Relaxed structures: Imma BaAg2(011) on I4/mcm CuAl2(101)

3 cells of BaAg2(011) on 4 of CuAl2(101), with [31-1] along [1-1-1]; the film is strained by +3.6% and +3.3% in the plane and −3.2% along its normal. The learned potential PET-MAD placed the film on the substrate, for up to three pairs of terminations. DFT then relaxed up to 6 Å on each side of the interface, with the rest of the substrate held and the rest of the film rigid, and the same atoms of each slab alone.

The interface (24 Ag, 56 Al, 12 Ba and 28 Cu atoms), relaxed in r2SCAN+rVV10:
120
Lattice="9.7322 0 0 2.3588 9.442 0 0 0 36" pbc="T T F"
Al 2.138 3.752 6.56
Al 7.004 3.752 6.56
Al 3.317 8.473 6.56
Al 8.183 8.473 6.56
Cu 1.773 1.366 6.755
Cu 6.639 1.366 6.755
Cu 2.953 6.087 6.755
Cu 7.819 6.087 6.755
Al 4.228 1.976 7.132
Al 9.094 1.976 7.132
Al 5.408 6.697 7.132
Al 10.274 6.697 7.132
Al 4.152 4.458 8.32
Al 9.018 4.458 8.32
Al 5.332 9.18 8.32
Al 10.198 9.18 8.32
Cu 0.515 0.364 8.677
Cu 5.381 0.364 8.677
Cu 1.694 5.085 8.677
Cu 6.561 5.085 8.677
Al 1.701 2.562 9.035
Al 6.567 2.562 9.035
Al 2.881 7.283 9.035
Al 7.747 7.283 9.035
Al 4.077 1.953 10.187
Al 8.944 1.953 10.187
Al 5.257 6.674 10.187
Al 10.123 6.674 10.187
Cu 5.334 4.157 10.55
Cu 10.2 4.157 10.55
Cu 6.513 8.878 10.55
Cu 11.379 8.878 10.55
Al 1.725 0.112 10.874
Al 6.591 0.112 10.874
Al 2.905 4.833 10.874
Al 7.771 4.833 10.874
Al 1.695 2.533 12.06
Al 6.561 2.533 12.06
Al 2.874 7.254 12.06
Al 7.74 7.254 12.06
Cu 4.128 3.224 12.4
Cu 8.994 3.224 12.4
Cu 5.307 7.944 12.4
Cu 10.173 7.944 12.4
Al 4.208 0.696 12.74
Al 9.074 0.696 12.74
Al 5.388 5.417 12.74
Al 10.254 5.417 12.74
Al 1.679 0.099 13.896
Al 6.548 0.11 13.922
Al 2.868 4.807 13.879
Al 7.718 4.806 13.928
Cu 2.934 2.273 14.244
Cu 4.122 7.007 14.237
Cu 8.966 7.015 14.24
Cu 7.786 2.286 14.279
Al 5.357 2.946 14.643
Al 10.22 2.949 14.61
Al 6.539 7.675 14.616
Al 11.41 7.709 14.595
Al 10.195 5.39 15.72
Al 4.181 0.666 15.816
Al 9.055 0.676 15.773
Al 5.355 5.364 15.806
Cu 2.893 6.062 16.043
Cu 1.711 1.335 16.106
Cu 7.783 6.027 16.135
Cu 6.586 1.33 16.206
Al 2.988 3.563 16.404
Al 9.018 8.213 16.421
Al 4.11 8.301 16.446
Al 7.812 3.531 16.527
Al 6.515 7.671 17.465
Al 10.192 2.93 17.651
Al 5.269 2.97 17.688
Al 11.429 7.548 17.712
Cu 1.675 5.091 17.869
Cu 0.539 0.378 18.054
Cu 5.29 0.385 18.135
Cu 6.515 5.13 18.08
Al 7.83 0.406 18.15
Al 2.993 1.444 18.197
Al 4.119 6.039 18.192
Al 8.997 5.46 18.279
Ag 9.086 7.971 19.567
Ag 1.192 1.795 20.174
Ag 5.136 4.911 20.29
Ag 3.968 2.415 20.424
Ag 11.667 8.89 20.433
Ba 7.467 2.489 20.569
Ba 5.516 8.406 20.633
Ag 7.787 5.794 20.651
Ba 1.726 5.209 20.861
Ag 4.798 1.334 22.842
Ag 3.021 7.712 22.82
Ag 8.791 4.503 22.925
Ba 9.257 8.05 23.373
Ba 1.201 1.718 23.633
Ba 5.235 4.894 23.667
Ag 7.381 2.131 23.946
Ag 5.707 8.445 23.956
Ag 1.653 5.344 24.064
Ba 4.872 1.203 26.169
Ba 8.902 4.351 26.169
Ba 3.2 7.498 26.169
Ag 8.385 0.866 26.296
Ag 2.683 4.013 26.296
Ag 6.713 7.16 26.296
Ag 1.32 1.605 27.254
Ag 5.35 4.752 27.254
Ag 9.38 7.899 27.254
Ag 6.97 2.681 28.486
Ag 11 5.829 28.486
Ag 5.298 8.976 28.486
Ag 5.636 0.235 29.105
Ag 9.666 3.382 29.105
Ag 3.965 6.53 29.105
Ba 3.409 3.082 29.49
Ba 7.44 6.229 29.49
Ba 11.47 9.376 29.49

The strained slab of Imma BaAg2(011) alone (24 Ag and 12 Ba atoms), relaxed in r2SCAN+rVV10:
36
Lattice="9.7322 0 0 2.3588 9.442 0 0 0 22.4" pbc="T T F"
Ba 6.813 2.879 6.755
Ba 10.844 6.024 6.758
Ba 5.141 9.172 6.757
Ag 10.277 2.598 7.088
Ag 4.574 5.745 7.088
Ag 8.605 8.894 7.088
Ag 8.962 0.126 7.696
Ag 3.263 3.269 7.687
Ag 7.293 6.419 7.69
Ag 4.865 1.218 8.956
Ag 8.894 4.364 8.958
Ag 3.193 7.513 8.957
Ag 7.544 1.938 9.92
Ag 1.839 5.091 9.925
Ag 5.871 8.235 9.923
Ba 1.296 1.634 10.044
Ba 5.325 4.777 10.043
Ba 9.354 7.924 10.043
Ba 4.904 1.158 12.339
Ba 8.934 4.306 12.339
Ba 3.233 7.453 12.339
Ag 8.418 0.821 12.466
Ag 2.716 3.968 12.466
Ag 6.746 7.115 12.466
Ag 1.352 1.56 13.424
Ag 5.383 4.707 13.424
Ag 9.413 7.854 13.424
Ag 7.003 2.636 14.656
Ag 11.033 5.784 14.656
Ag 5.331 8.931 14.656
Ag 5.669 0.19 15.275
Ag 9.699 3.337 15.275
Ag 3.997 6.485 15.275
Ba 3.442 3.037 15.66
Ba 7.472 6.184 15.66
Ba 11.503 9.331 15.66
